Relaxed structures from a DFT study of the hcp Ru(0001) / 12.3 Cl atoms per nm² / hcp Ru(0001) junction

They can include metastable forms and reference structures, such as a clean host or a free molecule. Learned potentials proposed many of the starting structures, and made any amorphous part.

The stack (Cl7Ru90), relaxed in r2SCAN under constraints:
97
Lattice="8.1127 0 0 -4.0563 7.0258 0 0 0 38" pbc="T T F"
Ru 0 1.561 6.5
Ru 2.704 1.561 6.5
Ru 5.408 1.561 6.5
Ru -1.352 3.903 6.5
Ru 1.352 3.903 6.5
Ru 4.056 3.903 6.5
Ru -2.704 6.245 6.5
Ru 0 6.245 6.5
Ru 2.704 6.245 6.5
Ru 0 0 8.631
Ru 2.704 0 8.631
Ru 5.408 0 8.631
Ru -1.352 2.342 8.631
Ru 1.352 2.342 8.631
Ru 4.056 2.342 8.631
Ru -2.704 4.684 8.631
Ru 0 4.684 8.631
Ru 2.704 4.684 8.631
Ru 0 1.563 10.765
Ru 2.703 1.561 10.768
Ru 5.408 1.559 10.764
Ru -1.349 3.902 10.756
Ru 1.354 3.904 10.768
Ru 4.057 3.9 10.767
Ru -2.706 6.242 10.757
Ru 0 6.247 10.756
Ru 2.707 6.244 10.765
Ru -0.004 0.011 12.915
Ru 2.708 0.002 12.914
Ru 1.341 2.344 12.914
Ru 4.062 2.331 12.914
Ru 6.754 2.332 12.915
Ru 0 4.68 12.913
Ru 2.713 4.693 12.913
Ru 5.406 4.685 12.915
Ru 1.365 7.025 12.914
Ru -1.336 3.918 14.939
Ru -2.693 6.224 14.94
Ru -0.02 6.247 14.938
Ru 0.014 1.564 14.962
Ru 2.658 1.575 14.952
Ru 5.401 1.568 14.962
Ru 1.39 3.936 14.952
Ru 4.068 3.854 14.954
Ru 2.701 6.233 14.962
Cl -1.344 5.458 16.905
Cl 1.247 1.517 17.021
Cl 4.808 2.651 17.018
Cl 2.068 5.168 17.019
Cl 4.062 0.753 19.835
Cl -0.006 3.137 19.835
Cl 4.093 5.468 19.834
Ru 2.733 1.548 21.778
Ru 5.403 1.547 21.777
Ru 0.011 1.58 21.777
Ru -1.323 3.892 21.781
Ru 1.347 3.893 21.778
Ru 4.07 3.921 21.777
Ru -2.708 6.234 21.781
Ru 2.736 6.234 21.778
Ru 0.012 6.262 21.781
Ru 0.013 0.001 23.819
Ru -1.342 2.339 23.82
Ru 1.366 2.34 23.819
Ru 4.068 2.342 23.818
Ru -2.691 4.682 23.823
Ru 0.012 4.683 23.822
Ru 2.715 4.681 23.819
Ru -1.34 7.024 23.823
Ru 1.367 7.023 23.82
Ru 0.012 1.56 25.973
Ru 2.716 1.56 25.974
Ru 5.421 1.559 25.974
Ru -1.341 3.901 25.974
Ru 1.366 3.901 25.974
Ru 4.068 3.901 25.973
Ru -2.691 6.243 25.974
Ru 0.013 6.243 25.973
Ru 2.716 6.243 25.974
Ru -1.34 2.34 28.103
Ru 1.365 2.34 28.103
Ru 4.069 2.34 28.103
Ru -2.692 4.682 28.103
Ru 0.013 4.682 28.103
Ru 2.717 4.682 28.103
Ru -4.044 7.024 28.103
Ru -1.34 7.024 28.103
Ru 1.365 7.024 28.103
Ru 0.013 1.56 30.234
Ru 2.717 1.56 30.234
Ru 5.421 1.56 30.234
Ru -1.34 3.901 30.234
Ru 1.365 3.901 30.234
Ru 4.069 3.901 30.234
Ru -2.692 6.243 30.234
Ru 0.013 6.243 30.234
Ru 2.717 6.243 30.234

The stack (Cl7Ru90), relaxed in r2SCAN under constraints:
97
Lattice="8.1127 0 0 -4.0563 7.0258 0 0 0 38" pbc="T T F"
Ru 0 1.561 6.5
Ru 2.704 1.561 6.5
Ru 5.408 1.561 6.5
Ru -1.352 3.903 6.5
Ru 1.352 3.903 6.5
Ru 4.056 3.903 6.5
Ru -2.704 6.245 6.5
Ru 0 6.245 6.5
Ru 2.704 6.245 6.5
Ru 0 0 8.631
Ru 2.704 0 8.631
Ru 5.408 0 8.631
Ru -1.352 2.342 8.631
Ru 1.352 2.342 8.631
Ru 4.056 2.342 8.631
Ru -2.704 4.684 8.631
Ru 0 4.684 8.631
Ru 2.704 4.684 8.631
Ru -0.002 1.559 10.757
Ru 2.704 1.557 10.767
Ru 5.407 1.561 10.768
Ru -1.351 3.905 10.756
Ru 1.354 3.9 10.757
Ru 4.054 3.902 10.765
Ru -2.704 6.243 10.765
Ru 0.002 6.245 10.768
Ru 2.705 6.246 10.766
Ru 5.421 0.002 12.916
Ru 1.355 2.342 12.915
Ru 6.761 2.338 12.914
Ru 4.049 2.351 12.914
Ru -0.003 4.685 12.914
Ru 2.709 4.694 12.916
Ru 5.396 4.683 12.914
Ru -4.049 7.015 12.915
Ru -1.356 7.014 12.915
Ru -0.015 1.576 14.939
Ru -1.329 3.904 14.937
Ru 1.341 3.881 14.94
Ru 2.695 1.512 14.956
Ru 5.371 1.593 14.953
Ru 4.062 3.892 14.963
Ru 2.692 6.246 14.964
Ru -2.697 6.25 14.963
Ru 0.048 6.258 14.954
Cl -0.014 3.117 16.905
Cl 1.96 0.295 17.02
Cl 4.663 2.82 17.021
Cl 1.467 6.214 17.024
Cl 6.79 0.874 19.913
Cl 2.709 3.2 19.915
Cl -1.325 5.519 19.915
Ru 0.002 0.085 21.859
Ru 2.723 0.053 21.858
Ru 5.444 0.085 21.857
Ru -1.333 2.396 21.859
Ru 1.387 2.425 21.861
Ru 4.056 2.425 21.858
Ru 2.721 4.738 21.86
Ru -2.668 4.766 21.86
Ru 0.001 4.766 21.862
Ru 0.02 1.635 23.902
Ru 2.723 1.631 23.899
Ru 5.425 1.635 23.9
Ru -1.334 3.975 23.902
Ru 1.37 3.977 23.903
Ru 4.076 3.977 23.901
Ru -2.687 6.318 23.9
Ru 0.021 6.319 23.9
Ru 2.723 6.317 23.899
Ru 0.019 0.073 26.054
Ru 2.723 0.073 26.054
Ru 5.426 0.074 26.054
Ru -1.334 2.415 26.054
Ru 1.37 2.415 26.054
Ru 4.075 2.415 26.054
Ru -2.687 4.757 26.054
Ru 0.019 4.758 26.054
Ru 2.723 4.757 26.054
Ru 0.019 1.634 28.184
Ru 2.723 1.634 28.184
Ru 5.427 1.634 28.184
Ru -1.333 3.976 28.184
Ru 1.371 3.976 28.184
Ru 4.075 3.976 28.184
Ru -2.685 6.318 28.184
Ru 0.019 6.318 28.184
Ru 2.723 6.318 28.184
Ru 0.019 0.073 30.315
Ru 2.723 0.073 30.315
Ru 5.427 0.073 30.315
Ru -1.333 2.415 30.315
Ru 1.371 2.415 30.315
Ru 4.075 2.415 30.315
Ru -2.685 4.757 30.315
Ru 0.019 4.757 30.315
Ru 2.723 4.757 30.315

The stack (Cl7Ru90), relaxed in r2SCAN under constraints:
97
Lattice="8.1127 0 0 -4.0563 7.0258 0 0 0 38" pbc="T T F"
Ru 0 1.561 6.5
Ru 2.704 1.561 6.5
Ru 5.408 1.561 6.5
Ru -1.352 3.903 6.5
Ru 1.352 3.903 6.5
Ru 4.056 3.903 6.5
Ru -2.704 6.245 6.5
Ru 0 6.245 6.5
Ru 2.704 6.245 6.5
Ru 0 0 8.631
Ru 2.704 0 8.631
Ru 5.408 0 8.631
Ru -1.352 2.342 8.631
Ru 1.352 2.342 8.631
Ru 4.056 2.342 8.631
Ru -2.704 4.684 8.631
Ru 0 4.684 8.631
Ru 2.704 4.684 8.631
Ru 0.003 1.563 10.765
Ru 2.701 1.563 10.763
Ru 5.409 1.562 10.753
Ru -1.348 3.902 10.764
Ru 1.353 3.905 10.765
Ru 4.052 3.904 10.766
Ru -2.704 6.244 10.768
Ru 0.002 6.242 10.759
Ru 2.705 6.242 10.761
Ru -0.002 0.01 12.913
Ru 2.705 0.008 12.911
Ru -1.342 2.344 12.919
Ru 4.048 2.344 12.916
Ru 1.35 2.358 12.914
Ru 0.01 4.677 12.923
Ru 2.689 4.68 12.927
Ru 5.41 4.674 12.9
Ru 1.354 7.021 12.907
Ru 2.706 1.545 14.943
Ru 5.388 1.555 14.938
Ru 4.076 3.923 14.949
Ru -2.702 6.211 14.926
Ru -0.007 6.271 14.94
Ru -0.001 1.536 14.956
Ru -1.372 3.917 14.952
Ru 1.347 3.902 14.983
Ru 2.73 6.277 14.952
Cl 3.898 0.741 16.911
Cl 5.42 4.656 16.908
Cl 7.312 0.537 17.005
Cl 1.322 3.901 17.287
Cl 2.482 1.047 20.012
Cl -1.542 3.373 20.007
Cl 2.511 5.738 20.015
Ru 6.561 0.242 21.954
Ru 1.169 0.272 21.956
Ru 3.838 0.272 21.952
Ru -0.216 2.614 21.954
Ru 2.504 2.585 21.953
Ru 5.227 2.614 21.953
Ru -1.551 4.925 21.951
Ru 1.171 4.957 21.952
Ru 3.84 4.957 21.954
Ru 1.152 1.824 23.997
Ru 3.859 1.824 23.994
Ru 6.561 1.822 23.995
Ru -0.197 4.166 23.995
Ru 2.505 4.164 23.994
Ru 5.208 4.165 23.995
Ru -1.551 6.504 23.993
Ru 1.151 6.508 23.994
Ru 3.858 6.507 23.997
Ru 1.153 0.262 26.148
Ru 3.858 0.262 26.148
Ru 6.562 0.262 26.148
Ru -0.198 2.604 26.148
Ru 2.506 2.604 26.148
Ru 5.209 2.604 26.148
Ru -1.55 4.946 26.148
Ru 1.153 4.946 26.148
Ru 3.859 4.946 26.148
Ru 1.154 1.823 28.277
Ru 3.858 1.823 28.277
Ru 6.563 1.823 28.277
Ru -0.198 4.165 28.277
Ru 2.506 4.165 28.277
Ru 5.21 4.165 28.277
Ru -1.55 6.507 28.277
Ru 1.154 6.507 28.277
Ru 3.858 6.507 28.277
Ru 1.154 0.262 30.408
Ru 3.858 0.262 30.408
Ru 6.563 0.262 30.408
Ru -0.198 2.604 30.408
Ru 2.506 2.604 30.408
Ru 5.21 2.604 30.408
Ru -1.55 4.945 30.408
Ru 1.154 4.945 30.408
Ru 3.858 4.945 30.408

The stack (Cl7Ru90), relaxed in r2SCAN under constraints:
97
Lattice="8.1127 0 0 -4.0563 7.0258 0 0 0 38" pbc="T T F"
Ru 0 1.561 6.5
Ru 2.704 1.561 6.5
Ru 5.408 1.561 6.5
Ru -1.352 3.903 6.5
Ru 1.352 3.903 6.5
Ru 4.056 3.903 6.5
Ru -2.704 6.245 6.5
Ru 0 6.245 6.5
Ru 2.704 6.245 6.5
Ru 0 0 8.631
Ru 2.704 0 8.631
Ru 5.408 0 8.631
Ru -1.352 2.342 8.631
Ru 1.352 2.342 8.631
Ru 4.056 2.342 8.631
Ru -2.704 4.684 8.631
Ru 0 4.684 8.631
Ru 2.704 4.684 8.631
Ru 0.001 1.56 10.765
Ru 2.706 1.562 10.768
Ru 5.41 1.563 10.766
Ru -1.355 3.902 10.757
Ru 1.352 3.9 10.767
Ru 4.055 3.904 10.768
Ru -2.704 6.247 10.756
Ru 0.002 6.243 10.757
Ru 2.702 6.244 10.765
Ru 2.701 0.002 12.913
Ru 5.415 0.011 12.915
Ru 8.101 -0.001 12.912
Ru -1.344 2.334 12.917
Ru 1.348 2.331 12.916
Ru 4.07 2.345 12.915
Ru 0.004 4.686 12.916
Ru 2.697 4.693 12.915
Ru 5.409 4.681 12.916
Ru -1.365 3.92 14.944
Ru -0.013 6.227 14.939
Ru -2.681 6.251 14.939
Ru 0.009 1.567 14.963
Ru 2.754 1.575 14.954
Ru 5.395 1.563 14.966
Ru 1.343 3.855 14.957
Ru 4.019 3.934 14.956
Ru 2.71 6.236 14.963
Cl -1.362 5.493 16.906
Cl 4.165 1.58 17.027
Cl 0.555 2.664 17.019
Cl 3.308 5.167 17.021
Cl 1.528 1.01 19.985
Cl 5.579 3.378 19.979
Cl 1.496 5.716 19.983
Ru 5.572 0.226 21.928
Ru 0.183 0.254 21.928
Ru 2.853 0.254 21.93
Ru -1.204 2.598 21.927
Ru 1.518 2.566 21.926
Ru 4.238 2.598 21.926
Ru -2.539 4.909 21.927
Ru 0.181 4.939 21.93
Ru 2.85 4.939 21.927
Ru 0.163 1.806 23.97
Ru 2.871 1.807 23.97
Ru 5.574 1.805 23.969
Ru -1.186 4.148 23.971
Ru 1.517 4.145 23.969
Ru 4.218 4.149 23.969
Ru -2.54 6.488 23.971
Ru 0.164 6.49 23.973
Ru 2.87 6.49 23.97
Ru 0.164 0.245 26.125
Ru 2.87 0.245 26.125
Ru 5.574 0.245 26.124
Ru -1.187 2.587 26.124
Ru 1.517 2.586 26.124
Ru 4.221 2.587 26.124
Ru -2.54 4.928 26.124
Ru 0.164 4.928 26.124
Ru 2.87 4.928 26.124
Ru 0.165 1.805 28.254
Ru 2.869 1.805 28.254
Ru 5.573 1.805 28.254
Ru -1.187 4.147 28.254
Ru 1.517 4.147 28.254
Ru 4.221 4.147 28.254
Ru -2.539 6.489 28.254
Ru 0.165 6.489 28.254
Ru 2.869 6.489 28.254
Ru 0.165 0.244 30.385
Ru 2.869 0.244 30.385
Ru 5.573 0.244 30.385
Ru -1.187 2.586 30.385
Ru 1.517 2.586 30.385
Ru 4.221 2.586 30.385
Ru -2.539 4.928 30.385
Ru 0.165 4.928 30.385
Ru 2.869 4.928 30.385

The stack (Cl7Ru90), relaxed in r2SCAN under constraints:
97
Lattice="8.1127 0 0 -4.0563 7.0258 0 0 0 38" pbc="T T F"
Ru 0 1.561 6.5
Ru 2.704 1.561 6.5
Ru 5.408 1.561 6.5
Ru -1.352 3.903 6.5
Ru 1.352 3.903 6.5
Ru 4.056 3.903 6.5
Ru -2.704 6.245 6.5
Ru 0 6.245 6.5
Ru 2.704 6.245 6.5
Ru 0 0 8.631
Ru 2.704 0 8.631
Ru 5.408 0 8.631
Ru -1.352 2.342 8.631
Ru 1.352 2.342 8.631
Ru 4.056 2.342 8.631
Ru -2.704 4.684 8.631
Ru 0 4.684 8.631
Ru 2.704 4.684 8.631
Ru 0.003 1.556 10.765
Ru 2.705 1.556 10.763
Ru 5.41 1.56 10.769
Ru -1.352 3.905 10.764
Ru 1.351 3.902 10.753
Ru 4.059 3.904 10.758
Ru -2.706 6.244 10.764
Ru -0.002 6.245 10.764
Ru 2.708 6.246 10.76
Ru -1.339 2.349 12.9
Ru 1.359 2.334 12.915
Ru 4.052 2.338 12.911
Ru -2.7 4.695 12.923
Ru -0.002 4.692 12.918
Ru 2.712 4.689 12.908
Ru -4.042 7.016 12.926
Ru -1.362 7.016 12.914
Ru 1.347 7.019 12.912
Ru -0.023 1.567 14.947
Ru 2.719 1.567 14.943
Ru 5.44 1.578 14.925
Ru 1.374 3.887 14.937
Ru 4.042 3.881 14.94
Ru -1.351 3.877 14.951
Ru -2.694 6.239 14.981
Ru 2.667 6.25 14.952
Ru 0.026 6.255 14.956
Cl -1.327 2.362 16.908
Cl 2.805 3.003 16.907
Cl 1.296 6.069 17.008
Cl -2.656 6.192 17.285
Cl -0.666 4.042 19.946
Cl 3.398 1.654 19.952
Cl 3.356 6.37 19.958
Ru 2.052 0.916 21.895
Ru 4.712 0.915 21.899
Ru 7.437 0.876 21.895
Ru 3.382 3.214 21.892
Ru 0.654 3.259 21.894
Ru 6.11 3.26 21.893
Ru -0.675 5.56 21.896
Ru 2.05 5.6 21.897
Ru 4.709 5.601 21.893
Ru 0.678 1.685 23.926
Ru 6.086 1.686 23.927
Ru 2.029 4.025 23.926
Ru 4.734 4.026 23.924
Ru -2.029 6.369 23.926
Ru 0.678 6.368 23.929
Ru 3.381 1.685 23.954
Ru -0.675 4.027 23.953
Ru 3.381 6.369 23.954
Ru 2.028 0.902 26.085
Ru 4.735 0.902 26.086
Ru 7.438 0.904 26.086
Ru 0.679 3.244 26.085
Ru 3.382 3.246 26.086
Ru 6.084 3.244 26.085
Ru -0.675 5.588 26.086
Ru 2.028 5.585 26.085
Ru 4.735 5.585 26.085
Ru 0.678 1.684 28.217
Ru 3.382 1.684 28.217
Ru 6.086 1.684 28.217
Ru -0.674 4.026 28.217
Ru 2.03 4.026 28.217
Ru 4.734 4.026 28.217
Ru -2.027 6.368 28.217
Ru 0.678 6.368 28.217
Ru 3.382 6.368 28.217
Ru 2.03 0.904 30.348
Ru 4.734 0.904 30.348
Ru 7.438 0.904 30.348
Ru 0.678 3.246 30.348
Ru 3.382 3.246 30.348
Ru 6.086 3.246 30.348
Ru -0.674 5.588 30.348
Ru 2.03 5.588 30.348
Ru 4.734 5.588 30.348

The stack (Cl7Ru90), relaxed in r2SCAN under constraints:
97
Lattice="8.1127 0 0 -4.0563 7.0258 0 0 0 38" pbc="T T F"
Ru 0 1.561 6.5
Ru 2.704 1.561 6.5
Ru 5.408 1.561 6.5
Ru -1.352 3.903 6.5
Ru 1.352 3.903 6.5
Ru 4.056 3.903 6.5
Ru -2.704 6.245 6.5
Ru 0 6.245 6.5
Ru 2.704 6.245 6.5
Ru 0 0 8.631
Ru 2.704 0 8.631
Ru 5.408 0 8.631
Ru -1.352 2.342 8.631
Ru 1.352 2.342 8.631
Ru 4.056 2.342 8.631
Ru -2.704 4.684 8.631
Ru 0 4.684 8.631
Ru 2.704 4.684 8.631
Ru -0.004 1.559 10.757
Ru 2.702 1.557 10.767
Ru 5.405 1.56 10.768
Ru -1.353 3.904 10.756
Ru 1.353 3.9 10.757
Ru 4.053 3.901 10.765
Ru -2.705 6.242 10.765
Ru 0 6.244 10.768
Ru 2.704 6.246 10.765
Ru 5.418 0 12.914
Ru 1.353 2.342 12.915
Ru 4.046 2.349 12.913
Ru 6.758 2.336 12.914
Ru -0.005 4.684 12.914
Ru 2.707 4.693 12.915
Ru 5.394 4.681 12.915
Ru -1.359 7.012 12.914
Ru 4.061 7.014 12.915
Ru -0.016 1.574 14.939
Ru -1.334 3.903 14.939
Ru 1.34 3.88 14.939
Ru 2.692 1.51 14.953
Ru 5.37 1.591 14.952
Ru 4.058 3.888 14.962
Ru -2.698 6.249 14.963
Ru 2.689 6.245 14.963
Ru 0.045 6.257 14.954
Cl 0.003 3.119 16.904
Cl 1.957 0.306 17.018
Cl 4.707 2.832 17.016
Cl 1.463 6.22 17.026
Cl 6.913 0.868 19.839
Cl 2.808 3.2 19.843
Cl -1.2 5.509 19.842
Ru 2.845 0.041 21.785
Ru 0.117 0.085 21.788
Ru 5.573 0.087 21.786
Ru -1.212 2.386 21.789
Ru 1.513 2.426 21.791
Ru 4.17 2.428 21.785
Ru 2.843 4.728 21.788
Ru -2.541 4.768 21.788
Ru 0.118 4.768 21.791
Ru 1.492 0.852 23.82
Ru 4.197 0.854 23.817
Ru 6.901 0.854 23.847
Ru 0.14 3.195 23.822
Ru 2.844 3.196 23.847
Ru 5.546 3.196 23.819
Ru -1.212 5.538 23.847
Ru 1.493 5.539 23.82
Ru 4.197 5.538 23.82
Ru 0.142 0.073 25.978
Ru 2.845 0.075 25.979
Ru 5.547 0.073 25.978
Ru -1.212 2.417 25.98
Ru 1.492 2.415 25.978
Ru 4.198 2.415 25.978
Ru -2.565 4.757 25.978
Ru 0.142 4.757 25.979
Ru 2.845 4.759 25.979
Ru 1.493 0.858 28.111
Ru 4.198 0.858 28.111
Ru 6.902 0.858 28.111
Ru 0.141 3.2 28.111
Ru 2.846 3.2 28.111
Ru 5.55 3.2 28.111
Ru -1.211 5.542 28.111
Ru 1.493 5.542 28.111
Ru 4.198 5.542 28.111
Ru 0.141 0.077 30.242
Ru 2.846 0.077 30.242
Ru 5.55 0.077 30.242
Ru -1.211 2.419 30.242
Ru 1.493 2.419 30.242
Ru 4.198 2.419 30.242
Ru -2.563 4.761 30.242
Ru 0.141 4.761 30.242
Ru 2.846 4.761 30.242

The stack (Cl7Ru90), relaxed in r2SCAN under constraints:
97
Lattice="8.1127 0 0 -4.0563 7.0258 0 0 0 38" pbc="T T F"
Ru 0 1.561 6.5
Ru 2.704 1.561 6.5
Ru 5.408 1.561 6.5
Ru -1.352 3.903 6.5
Ru 1.352 3.903 6.5
Ru 4.056 3.903 6.5
Ru -2.704 6.245 6.5
Ru 0 6.245 6.5
Ru 2.704 6.245 6.5
Ru 0 0 8.631
Ru 2.704 0 8.631
Ru 5.408 0 8.631
Ru -1.352 2.342 8.631
Ru 1.352 2.342 8.631
Ru 4.056 2.342 8.631
Ru -2.704 4.684 8.631
Ru 0 4.684 8.631
Ru 2.704 4.684 8.631
Ru -0.001 1.559 10.763
Ru 2.706 1.559 10.764
Ru 5.408 1.561 10.763
Ru -1.35 3.901 10.764
Ru 1.352 3.903 10.763
Ru 4.055 3.901 10.764
Ru -2.703 6.245 10.762
Ru -0.001 6.242 10.764
Ru 2.706 6.242 10.763
Ru 2.707 -0.001 12.924
Ru -1.352 2.341 12.923
Ru 1.352 2.341 12.896
Ru 4.056 2.341 12.925
Ru -2.704 4.683 12.896
Ru 0 4.683 12.925
Ru 2.705 4.681 12.923
Ru 1.353 7.025 12.896
Ru 4.056 7.024 12.92
Ru 5.41 1.531 14.957
Ru 0.022 1.572 14.952
Ru 2.681 1.572 14.957
Ru -1.376 3.916 14.957
Ru 1.352 3.871 14.958
Ru 4.08 3.915 14.957
Ru -2.704 6.216 14.955
Ru 0.026 6.257 14.958
Ru 2.683 6.256 14.953
Cl 1.332 2.318 16.903
Cl -2.71 4.703 16.905
Cl 1.38 7.02 16.901
Cl 3.439 0.132 19.768
Cl 6.165 2.694 19.767
Cl 2.638 3.799 19.764
Cl 4.092 6.905 19.882
Ru 2.792 1.387 21.835
Ru 5.472 1.469 21.834
Ru 4.063 3.746 21.832
Ru -1.308 3.754 21.823
Ru 1.416 3.76 21.825
Ru -2.674 6.103 21.847
Ru 0.048 6.116 21.825
Ru 2.764 6.126 21.847
Ru 0.065 1.403 21.85
Ru 1.404 0.642 23.874
Ru 4.117 0.629 23.873
Ru 6.81 0.636 23.874
Ru 0.046 2.99 23.874
Ru 2.745 2.978 23.872
Ru 5.465 2.992 23.874
Ru -1.288 5.323 23.871
Ru 1.399 5.311 23.873
Ru 4.111 5.32 23.872
Ru 0.055 1.42 26.032
Ru 2.758 1.419 26.02
Ru 5.461 1.422 26.02
Ru -1.3 3.763 26.023
Ru 1.403 3.759 26.023
Ru 4.107 3.761 26.02
Ru -2.653 6.101 26.032
Ru 0.054 6.104 26.022
Ru 2.754 6.105 26.03
Ru 1.404 0.638 28.157
Ru 4.109 0.638 28.157
Ru 6.813 0.638 28.157
Ru 0.052 2.98 28.157
Ru 2.756 2.98 28.157
Ru 5.461 2.98 28.157
Ru -1.3 5.322 28.157
Ru 1.404 5.322 28.157
Ru 4.109 5.322 28.157
Ru 0.052 1.419 30.288
Ru 2.756 1.419 30.288
Ru 5.461 1.419 30.288
Ru -1.3 3.761 30.288
Ru 1.404 3.761 30.288
Ru 4.109 3.761 30.288
Ru -2.652 6.103 30.288
Ru 0.052 6.103 30.288
Ru 2.756 6.103 30.288

The stack (Cl7Ru90), relaxed in r2SCAN under constraints:
97
Lattice="8.1127 0 0 -4.0563 7.0258 0 0 0 38" pbc="T T F"
Ru 0 1.561 6.5
Ru 2.704 1.561 6.5
Ru 5.408 1.561 6.5
Ru -1.352 3.903 6.5
Ru 1.352 3.903 6.5
Ru 4.056 3.903 6.5
Ru -2.704 6.245 6.5
Ru 0 6.245 6.5
Ru 2.704 6.245 6.5
Ru 0 0 8.631
Ru 2.704 0 8.631
Ru 5.408 0 8.631
Ru -1.352 2.342 8.631
Ru 1.352 2.342 8.631
Ru 4.056 2.342 8.631
Ru -2.704 4.684 8.631
Ru 0 4.684 8.631
Ru 2.704 4.684 8.631
Ru -0.001 1.557 10.767
Ru 2.701 1.561 10.768
Ru 5.406 1.559 10.755
Ru -1.351 3.899 10.756
Ru 1.35 3.901 10.765
Ru 4.057 3.904 10.754
Ru -2.703 6.244 10.767
Ru 0 6.246 10.765
Ru 2.705 6.242 10.764
Ru 2.715 0 12.913
Ru -1.35 2.341 12.915
Ru 1.342 2.349 12.914
Ru 4.055 2.336 12.911
Ru 0.004 4.692 12.913
Ru 2.691 4.681 12.912
Ru 5.405 4.684 12.913
Ru 1.359 7.015 12.909
Ru 4.05 7.013 12.914
Ru 5.391 1.574 14.936
Ru -1.365 3.88 14.939
Ru 4.077 3.899 14.935
Ru -0.01 1.508 14.958
Ru 2.665 1.591 14.95
Ru 1.355 3.89 14.96
Ru -0.011 6.244 14.956
Ru 2.707 6.247 14.959
Ru -2.659 6.258 14.953
Cl 5.388 3.098 16.903
Cl 7.405 0.231 17.025
Cl 1.913 2.794 17.016
Cl -1.211 6.206 17.013
Cl 6.54 1.598 20.342
Cl 2.493 3.944 20.344
Cl -1.579 6.278 20.354
Ru 1.151 0.024 22.294
Ru 3.821 0.024 22.293
Ru 6.542 0.054 22.291
Ru -0.235 2.366 22.292
Ru 2.487 2.396 22.291
Ru 5.208 2.366 22.292
Ru -1.571 4.737 22.293
Ru 1.152 4.708 22.292
Ru 3.821 4.708 22.293
Ru -0.217 0.814 24.335
Ru 2.486 0.817 24.333
Ru 5.189 0.814 24.334
Ru -1.57 3.158 24.333
Ru 1.133 3.156 24.333
Ru 3.84 3.155 24.334
Ru -2.924 5.498 24.335
Ru -0.216 5.497 24.334
Ru 2.486 5.5 24.332
Ru 1.134 0.033 26.487
Ru 3.839 0.032 26.486
Ru 6.543 0.033 26.486
Ru -0.217 2.374 26.487
Ru 2.487 2.375 26.486
Ru 5.19 2.374 26.486
Ru -1.57 4.716 26.486
Ru 1.134 4.716 26.486
Ru 3.839 4.716 26.486
Ru -0.217 0.813 28.615
Ru 2.487 0.813 28.615
Ru 5.191 0.813 28.615
Ru -1.569 3.155 28.615
Ru 1.135 3.155 28.615
Ru 3.839 3.155 28.615
Ru -2.922 5.497 28.615
Ru -0.217 5.497 28.615
Ru 2.487 5.497 28.615
Ru 1.135 0.032 30.746
Ru 3.839 0.032 30.746
Ru 6.543 0.032 30.746
Ru -0.217 2.374 30.746
Ru 2.487 2.374 30.746
Ru 5.191 2.374 30.746
Ru -1.569 4.716 30.746
Ru 1.135 4.716 30.746
Ru 3.839 4.716 30.746

The stack (Cl7Ru90), relaxed in r2SCAN under constraints:
97
Lattice="8.1127 0 0 -4.0563 7.0258 0 0 0 38" pbc="T T F"
Ru 0 1.561 6.5
Ru 2.704 1.561 6.5
Ru 5.408 1.561 6.5
Ru -1.352 3.903 6.5
Ru 1.352 3.903 6.5
Ru 4.056 3.903 6.5
Ru -2.704 6.245 6.5
Ru 0 6.245 6.5
Ru 2.704 6.245 6.5
Ru 0 0 8.631
Ru 2.704 0 8.631
Ru 5.408 0 8.631
Ru -1.352 2.342 8.631
Ru 1.352 2.342 8.631
Ru 4.056 2.342 8.631
Ru -2.704 4.684 8.631
Ru 0 4.684 8.631
Ru 2.704 4.684 8.631
Ru -0.001 1.562 10.753
Ru 2.707 1.562 10.764
Ru 5.406 1.562 10.765
Ru -1.357 3.901 10.765
Ru 1.356 3.903 10.765
Ru 4.055 3.905 10.765
Ru -2.706 6.242 10.759
Ru 0 6.244 10.769
Ru 2.704 6.241 10.761
Ru 2.702 0.007 12.911
Ru 5.41 0.009 12.912
Ru 1.36 2.343 12.918
Ru 6.751 2.342 12.921
Ru 4.058 2.358 12.915
Ru -0.002 4.672 12.9
Ru 2.718 4.679 12.928
Ru 5.397 4.677 12.925
Ru 4.055 7.02 12.908
Ru 2.703 1.542 14.946
Ru 0.019 1.555 14.942
Ru -0.003 6.211 14.926
Ru -2.697 6.271 14.944
Ru 5.409 1.534 14.956
Ru -1.334 3.916 14.954
Ru 1.33 3.922 14.951
Ru 4.059 3.899 14.986
Ru 2.68 6.276 14.952
Cl 1.544 0.727 16.927
Cl -0.025 4.665 16.907
Cl 6.235 0.541 16.998
Cl 4.033 3.847 17.291
Cl 3.829 0.178 19.849
Cl -0.227 2.759 19.837
Cl 3.836 6.227 19.836
Ru -0.224 0.977 21.755
Ru 2.513 0.961 21.804
Ru 5.151 0.961 21.804
Ru -1.592 3.318 21.785
Ru 1.142 3.318 21.785
Ru 3.832 3.31 21.816
Ru -2.958 5.619 21.806
Ru 2.51 5.619 21.804
Ru -0.224 5.678 21.808
Ru 1.122 0.189 23.832
Ru 6.541 0.189 23.832
Ru -0.225 2.531 23.846
Ru 2.476 2.532 23.837
Ru 5.188 2.532 23.837
Ru -1.576 4.86 23.838
Ru 1.127 4.86 23.837
Ru 3.832 4.857 23.847
Ru 3.832 0.179 23.861
Ru -0.225 0.967 25.986
Ru 2.477 0.966 25.995
Ru 5.185 0.966 25.995
Ru -1.579 3.308 25.991
Ru 1.129 3.308 25.991
Ru 3.831 3.305 25.994
Ru -2.928 5.651 25.992
Ru -0.225 5.65 26.007
Ru 2.478 5.651 25.992
Ru 1.127 0.185 28.124
Ru 3.831 0.185 28.124
Ru 6.535 0.185 28.124
Ru -0.225 2.527 28.124
Ru 2.479 2.527 28.124
Ru 5.183 2.527 28.124
Ru -1.577 4.869 28.124
Ru 1.127 4.869 28.124
Ru 3.831 4.869 28.124
Ru -0.225 0.966 30.255
Ru 2.479 0.966 30.255
Ru 5.183 0.966 30.255
Ru -1.577 3.308 30.255
Ru 1.127 3.308 30.255
Ru 3.831 3.308 30.255
Ru -2.929 5.65 30.255
Ru -0.225 5.65 30.255
Ru 2.479 5.65 30.255
